Relaxed surfaces of YHf2N3 (P-3m1)

Miller indices refer to the conventional cell with roughly a = 3.3 Å, c = 8.1 Å. A slab's termination, or an adsorbate's site, needn't be the most stable one. Unless it was free, the lattice is the bulk crystal's, which may come from another functional.

A (10-12) slab (10 Hf, 15 N and 5 Y atoms), relaxed in r2SCAN:
30
Lattice="3.262 0 0 0 9.8677 0 0 0 24.7608" pbc="T T F"
N 1.631 4.82 7.669
Y 0 6.673 7.702
N 1.631 1.706 7.766
N 1.631 8.456 7.776
Hf 0 0.107 7.947
Hf 0 3.307 7.86
N 0 3.261 9.956
N 0 0.084 10.083
Hf 1.631 1.68 10.092
Y 1.631 5.059 10.078
N 0 6.803 10.096
Hf 1.631 8.337 10.083
Hf 0 0.072 12.342
N 1.631 1.613 12.32
Y 0 3.398 12.38
N 1.631 5.183 12.441
Hf 0 6.724 12.419
N 1.631 8.332 12.38
Y 1.631 1.737 14.683
Hf 1.631 5.116 14.668
N 0 6.712 14.678
Hf 1.631 8.327 14.678
N 0 9.86 14.664
N 0 3.535 14.805
Hf 0 6.688 16.814
Hf 0 3.489 16.901
N 1.631 5.089 16.994
N 1.631 8.207 16.984
Y 0 0.122 17.058
N 1.631 1.976 17.092

A (10-13) slab (24 Hf, 36 N and 12 Y atoms), relaxed in r2SCAN:
72
Lattice="6.5239 0 0 1.631 11.7163 0 0 0 27.0037" pbc="T T F"
Y 6.516 0.404 7.577
N 1.543 1.884 8.165
N 4.978 1.894 8.159
Hf 3.26 3.167 8.501
Hf 6.526 3.359 8.587
N 1.652 4.837 8.681
N 4.874 4.835 8.701
Hf 3.259 6.352 9.065
Hf 6.528 6.41 9.083
N 1.626 7.853 9.212
N 4.895 7.878 9.159
Y 3.261 9.635 9.439
Y 6.519 9.648 9.435
N 1.633 11.425 9.895
N 4.891 11.368 10.062
Hf 1.669 1.146 10.242
Hf 4.859 1.149 10.259
N 3.264 2.788 10.582
N 6.523 2.796 10.615
Hf 1.638 4.37 10.957
Hf 4.885 4.371 10.965
N 3.264 5.928 11.115
N 6.521 5.935 11.126
Y 1.633 7.678 11.58
Y 4.892 7.678 11.572
N 3.257 9.388 11.926
N 6.528 9.387 11.928
Hf 1.632 10.905 12.142
Hf 4.891 10.875 12.215
N 1.624 0.729 12.54
N 4.896 0.734 12.533
Hf 3.255 2.302 12.802
Hf 6.529 2.325 12.822
N 1.632 3.829 13.1
N 4.892 3.831 13.095
Y 3.262 5.582 13.498
Y 6.524 5.59 13.505
N 1.63 7.344 13.904
N 4.894 7.342 13.909
Hf 3.257 8.847 14.182
Hf 6.531 8.871 14.201
N 1.638 10.444 14.464
N 4.89 10.439 14.471
Hf 4.895 0.298 14.788
Hf 1.63 0.267 14.861
N 3.258 1.785 15.076
N 6.529 1.785 15.077
Y 1.629 3.494 15.424
Y 4.894 3.494 15.432
N 3.265 5.238 15.877
N 6.522 5.244 15.889
Hf 1.624 6.803 16.046
Hf 4.901 6.801 16.039
N 3.262 8.376 16.389
N 6.522 8.385 16.422
Hf 4.927 10.023 16.745
Hf 1.593 10.026 16.762
N 6.526 11.521 16.941
N 3.26 11.464 17.109
Y 3.267 1.524 17.568
Y 6.525 1.537 17.565
N 1.636 3.319 17.791
N 4.891 3.294 17.845
Hf 3.258 4.763 17.921
Hf 6.527 4.82 17.939
N 1.61 6.335 18.323
N 4.912 6.337 18.303
Hf 3.26 7.814 18.417
Hf 6.526 8.005 18.502
N 1.719 9.288 18.839
N 4.808 9.279 18.845
Y 3.27 10.768 19.427

A (10-11) slab (20 Hf, 30 N and 10 Y atoms), relaxed in r2SCAN:
60
Lattice="6.5239 0 0 1.631 8.5691 0 0 0 28.6351" pbc="T T F"
Y 1.632 8.166 7.492
N 3.15 6.666 8.116
N 6.637 6.667 8.111
Hf 4.897 5.421 8.62
Hf 1.63 5.27 8.72
N 3.286 3.796 9.03
N 6.495 3.828 9.067
Hf 1.647 2.295 9.539
Hf 4.881 2.341 9.51
N 6.527 0.768 9.722
N 3.261 0.88 9.968
Y 3.288 7.711 10.239
Y 6.496 7.721 10.234
N 1.627 5.906 10.708
N 4.895 5.927 10.658
Hf 6.517 4.431 11.249
Hf 3.269 4.42 11.253
N 1.626 2.88 11.634
N 4.898 2.88 11.623
Hf 3.264 1.349 12.127
Hf 6.523 1.338 12.084
N 3.268 8.457 12.59
N 6.518 8.458 12.59
Y 1.632 6.712 12.961
Y 4.892 6.712 12.957
N 3.261 4.991 13.423
N 6.523 4.983 13.41
Hf 1.632 3.505 13.853
Hf 4.889 3.503 13.855
N 3.262 1.958 14.326
N 6.523 1.954 14.31
Hf 1.63 0.408 14.782
Hf 4.896 0.41 14.781
N 1.632 7.491 15.212
N 4.893 7.499 15.225
Y 3.261 5.77 15.674
Y 6.525 5.77 15.678
N 1.625 4.025 16.045
N 4.899 4.024 16.045
Hf 6.522 2.564 16.508
Hf 3.263 2.575 16.552
N 1.636 1.033 17.001
N 4.887 1.033 17.012
Hf 1.624 8.062 17.382
Hf 4.9 8.051 17.386
N 3.266 6.576 17.927
N 6.522 6.555 17.977
Y 1.604 4.771 18.396
Y 4.921 4.761 18.401
N 6.525 3.033 18.667
N 3.258 3.145 18.913
Hf 1.615 1.617 19.096
Hf 4.905 1.571 19.125
N 3.291 0.085 19.568
N 6.5 0.117 19.605
Hf 3.263 7.211 19.915
Hf 6.519 7.061 20.015
N 1.743 5.816 20.52
N 4.78 5.815 20.525
Y 3.261 4.316 21.143

A (0001) slab (8 Hf, 12 N and 4 Y atoms), relaxed in r2SCAN:
24
Lattice="3.262 0 0 0 5.6499 0 0 0 31.4802" pbc="T T F"
Y 0 5.455 7.795
N 1.631 0.843 9.155
N 0 3.834 9.302
Hf 0 1.902 10.262
Hf 1.631 4.658 10.44
N 0 0.031 11.704
N 1.631 2.796 11.687
Hf 1.631 0.953 12.996
Hf 0 3.764 13.018
N 0 1.88 14.219
N 1.631 4.704 14.224
Y 0 0 15.737
Y 1.631 2.825 15.743
N 1.631 0.945 17.262
N 0 3.771 17.257
Hf 0 1.872 18.485
Hf 1.631 4.711 18.462
N 0 0.029 19.793
N 1.631 2.794 19.777
Hf 0 3.817 21.04
Hf 1.631 0.923 21.218
N 1.631 4.641 22.178
N 0 1.982 22.326
Y 1.631 3.02 23.685
